Relaxed structures: AgVF6

A uniaxial stress strained AgVF6 along [010]. Positive strain is tensile. Indices refer to the conventional cell of the ordered crystal (C2/m). The atoms and the rest of the lattice relaxed, so that the only stress is the imposed one.

AgVF6 (C2/m), -1% uniaxial strain along [010], relaxed in PBEsol:
{"group": "C2/m", "cell": {"a": 9.608, "b": 5.796, "c": 5.592, "beta": 125.28}, "sites": [["Ag", "2a", 0, 0, 0], ["F", "4i", 0.2114, 0.5, 0.5875], ["F", "8j", 0.0619, 0.2818, 0.7706], ["V", "2d", 0, 0.5, 0.5]]}

AgVF6 (C2/m), +1% uniaxial strain along [010], relaxed in PBEsol:
{"group": "C2/m", "cell": {"a": 9.506, "b": 5.913, "c": 5.492, "beta": 124.59}, "sites": [["Ag", "2a", 0, 0, 0], ["F", "4i", 0.2122, 0.5, 0.585], ["F", "8j", 0.0615, 0.286, 0.7736], ["V", "2d", 0, 0.5, 0.5]]}

AgVF6 (C2/m), +2% uniaxial strain along [010], relaxed in PBEsol:
{"group": "C2/m", "cell": {"a": 9.453, "b": 5.972, "c": 5.442, "beta": 124.23}, "sites": [["Ag", "2a", 0, 0, 0], ["F", "4i", 0.2127, 0.5, 0.5839], ["F", "8j", 0.0613, 0.288, 0.7751], ["V", "2d", 0, 0.5, 0.5]]}

AgVF6 (C2/m), +2% uniaxial strain along [010], other dimensions held, relaxed in PBEsol:
{"group": "C2/m", "cell": {"a": 9.552, "b": 5.972, "c": 5.546, "beta": 124.89}, "sites": [["Ag", "2a", 0, 0, 0], ["F", "4i", 0.2139, 0.5, 0.5948], ["F", "8j", 0.0578, 0.288, 0.7699], ["V", "2d", 0, 0.5, 0.5]]}
